Relaxed surfaces of YIr3B (Pm-3m)

Miller indices refer to the conventional cell with roughly a = 4.2 Å. A slab's termination, or an adsorbate's site, needn't be the most stable one. Unless it was free, the lattice is the bulk crystal's, which may come from another functional.

A (111) slab (12 B, 36 Ir and 12 Y atoms), relaxed in r2SCAN+rVV10:
60
Lattice="5.921 0 0 0 10.2554 0 0 0 29.8034" pbc="T T F"
B 0 10.196 7.761
Y 0 3.472 8.715
Y 2.96 8.523 8.719
Ir 1.363 0.789 9.001
Ir 4.558 0.789 9.001
Ir 2.96 3.679 8.993
Ir 1.645 5.918 9.028
Ir 4.276 5.918 9.028
Ir 0 8.627 9.031
B 2.96 1.827 9.829
B 0 6.74 9.902
Ir 2.96 0.052 11.2
Ir 1.492 2.573 11.231
Ir 4.429 2.573 11.231
Ir 1.479 7.684 11.25
Ir 4.442 7.684 11.25
Ir 0 5.096 11.271
Y 0 0.004 11.359
Y 2.96 5.132 11.391
B 0 3.375 12.446
B 2.96 8.597 12.395
Y 2.96 1.709 13.646
Ir 0 1.723 13.746
Ir 1.448 4.249 13.729
Ir 4.473 4.249 13.729
Y 0 6.836 13.66
Ir 2.96 6.896 13.71
Ir 1.505 9.389 13.723
Ir 4.416 9.389 13.723
B 2.96 5.155 14.876
B 0 10.228 14.927
Ir 1.513 0.878 16.074
Ir 4.408 0.878 16.074
Ir 2.96 3.405 16.057
Ir 1.456 5.994 16.08
Ir 4.465 5.994 16.08
Ir 0 8.487 16.094
Y 2.96 8.547 16.144
Y 0 3.419 16.157
B 2.96 1.753 17.357
B 0 6.786 17.408
Y 2.96 5.124 18.444
Y 0 10.251 18.412
Ir 2.96 0.031 18.532
Ir 1.469 2.554 18.572
Ir 4.452 2.554 18.572
Ir 0 5.076 18.603
Ir 1.482 7.699 18.553
Ir 4.439 7.699 18.553
B 2.96 8.643 19.902
B 0 3.301 19.975
Ir 0 1.448 20.81
Ir 1.597 4.338 20.802
Ir 4.324 4.338 20.802
Ir 2.96 6.756 20.772
Ir 1.315 9.465 20.775
Ir 4.606 9.465 20.775
Y 2.96 1.656 21.089
Y 0 6.86 21.084
B 2.96 5.187 22.042

A (111) slab (6 B, 18 Ir and 6 Y atoms), relaxed in r2SCAN+rVV10 with the first 10 atoms held:
30
Lattice="5.921 0 0 2.9605 5.1277 0 0 0 28.5947" pbc="T T F"
B 2.96 1.709 12.484
Ir 1.48 0.855 13.693
Ir 4.441 0.855 13.693
Ir 2.96 3.418 13.693
Y 5.921 3.418 13.693
B 0 0 14.902
Y 2.96 1.709 16.11
Ir 5.921 1.709 16.11
Ir 4.441 4.273 16.11
Ir 7.401 4.273 16.11
B 0 0 7.731
Y 2.96 1.709 8.729
Ir 5.921 1.596 8.979
Ir 4.343 4.33 8.979
Ir 7.499 4.33 8.979
B 5.921 3.418 9.976
Ir 2.96 0.012 11.243
Ir 1.49 2.558 11.243
Ir 4.431 2.558 11.243
Y 0 0 11.327
B 5.921 3.418 17.389
Y 0 0 18.43
Ir 2.96 0.021 18.546
Ir 1.499 2.553 18.546
Ir 4.422 2.553 18.546
B 2.96 1.709 19.999
Ir 1.315 0.759 20.769
Ir 4.606 0.759 20.769
Ir 2.96 3.609 20.769
Y 5.921 3.418 21.082

A (100) slab (4 B, 12 Ir and 4 Y atoms), relaxed in r2SCAN+rVV10 with the first 10 atoms held:
20
Lattice="4.1868 0 0 0 4.1868 0 0 0 29.9537" pbc="T T F"
Y 0 0 11.837
Ir 2.093 2.093 11.837
Ir 2.093 0 13.93
Ir 0 2.093 13.93
B 2.093 2.093 13.93
Y 0 0 16.024
Ir 2.093 2.093 16.024
Ir 2.093 0 18.117
Ir 0 2.093 18.117
B 2.093 2.093 18.117
Y 0 0 7.608
Ir 2.093 2.093 7.733
B 2.093 2.093 9.71
Ir 2.093 0 9.764
Ir 0 2.093 9.764
Y 0 0 20.23
Ir 2.093 2.093 20.2
Ir 2.093 0 22.153
Ir 0 2.093 22.153
B 2.093 2.093 22.515

A (110) slab (10 B, 30 Ir and 10 Y atoms), relaxed in r2SCAN+rVV10:
50
Lattice="5.921 0 0 0 8.3735 0 0 0 30.1024" pbc="T T F"
Ir 1.28 6.28 7.902
Ir 4.641 6.28 7.902
B 2.96 2.093 8.891
B 2.96 6.28 9.006
Y 0 0.106 9.111
Y 0 4.081 9.111
Ir 2.96 0.079 9.265
Ir 2.96 4.108 9.265
Ir 1.563 2.093 10.626
Ir 4.358 2.093 10.626
Ir 1.448 6.28 10.593
Ir 4.473 6.28 10.593
B 0 2.093 12.004
Ir 0 0.025 12.099
Ir 0 4.162 12.099
Y 2.96 4.197 12.105
B 0 6.28 12.073
Y 2.96 8.363 12.105
Ir 1.454 2.093 13.593
Ir 4.467 2.093 13.593
Ir 1.479 6.28 13.557
Ir 4.442 6.28 13.557
B 2.96 2.093 15.043
Y 0 0 15.051
Ir 2.96 0 15.051
Y 0 4.187 15.051
Ir 2.96 4.187 15.051
B 2.96 6.28 15.06
Ir 1.479 2.093 16.546
Ir 4.442 2.093 16.546
Ir 1.454 6.28 16.51
Ir 4.467 6.28 16.51
Y 2.96 0.01 17.997
B 0 2.093 18.029
Ir 0 4.212 18.004
Y 2.96 4.177 17.997
Ir 0 8.349 18.004
B 0 6.28 18.099
Ir 1.448 2.093 19.51
Ir 4.473 2.093 19.51
Ir 1.563 6.28 19.476
Ir 4.358 6.28 19.476
Ir 2.96 4.266 20.838
Ir 2.96 8.294 20.838
Y 0 4.292 20.992
Y 0 8.268 20.992
B 2.96 2.093 21.096
B 2.96 6.28 21.211
Ir 1.28 2.093 22.2
Ir 4.641 2.093 22.2

A (221) slab (16 B, 48 Ir and 16 Y atoms), relaxed in r2SCAN+rVV10:
80
Lattice="5.921 0 0 0 17.7629 0 0 0 26.4647" pbc="T T F"
Y 0 17.632 7.754
Ir 2.96 17.638 8.015
B 2.96 1.902 8.154
B 0 10.983 8.414
Ir 1.271 6.193 8.462
Ir 4.65 6.193 8.462
Ir 1.637 15.4 8.565
Ir 4.284 15.4 8.565
Y 0 3.735 8.943
Y 2.96 12.848 8.932
Ir 2.96 3.708 9.107
Ir 0 12.819 9.29
B 2.96 5.815 9.497
B 0 14.848 9.656
Ir 1.53 1.415 9.795
Ir 4.391 1.415 9.795
Ir 1.387 10.513 9.807
Ir 4.534 10.513 9.807
Y 0 7.954 10.261
Ir 2.96 7.771 10.375
Ir 0 16.779 10.538
Y 2.96 16.759 10.653
B 2.96 9.757 10.939
Ir 1.458 5.402 11.046
Ir 4.463 5.402 11.046
B 0 0.995 11.149
Ir 1.477 14.289 11.211
Ir 4.444 14.289 11.211
Y 2.96 2.924 11.836
Ir 0 2.964 11.806
Ir 2.96 11.796 11.759
Y 0 11.839 11.941
B 0 4.983 12.474
Ir 1.513 9.333 12.452
Ir 4.408 9.333 12.452
B 2.96 13.716 12.581
Ir 1.44 0.483 12.653
Ir 4.481 0.483 12.653
Y 2.96 6.907 13.142
Ir 0 6.994 13.102
Y 0 15.79 13.323
Ir 2.96 15.703 13.363
Ir 1.52 4.451 13.812
Ir 4.401 4.451 13.812
B 0 8.981 13.884
Ir 1.448 13.364 14.013
Ir 4.473 13.364 14.013
B 2.96 17.714 13.99
Y 2.96 10.858 14.524
Y 0 2.01 14.629
Ir 2.96 1.97 14.659
Ir 0 10.901 14.706
B 2.96 3.939 15.316
Ir 1.484 8.408 15.254
Ir 4.437 8.408 15.254
Ir 1.502 17.295 15.419
Ir 4.419 17.295 15.419
B 0 12.94 15.526
Y 0 5.938 15.811
Ir 2.96 5.918 15.926
Ir 0 14.926 16.09
Y 2.96 14.743 16.204
Ir 1.43 3.519 16.669
Ir 4.491 3.519 16.669
Ir 1.573 12.184 16.658
Ir 4.348 12.184 16.658
B 2.96 7.849 16.809
B 0 16.883 16.968
Ir 2.96 9.879 17.175
Ir 0 1.226 17.358
Y 2.96 1.199 17.521
Y 0 9.849 17.532
Ir 1.324 7.297 17.899
Ir 4.597 7.297 17.899
Ir 1.69 16.504 18.003
Ir 4.231 16.504 18.003
B 2.96 11.714 18.051
B 0 3.032 18.311
Ir 0 5.059 18.45
Y 2.96 5.065 18.711
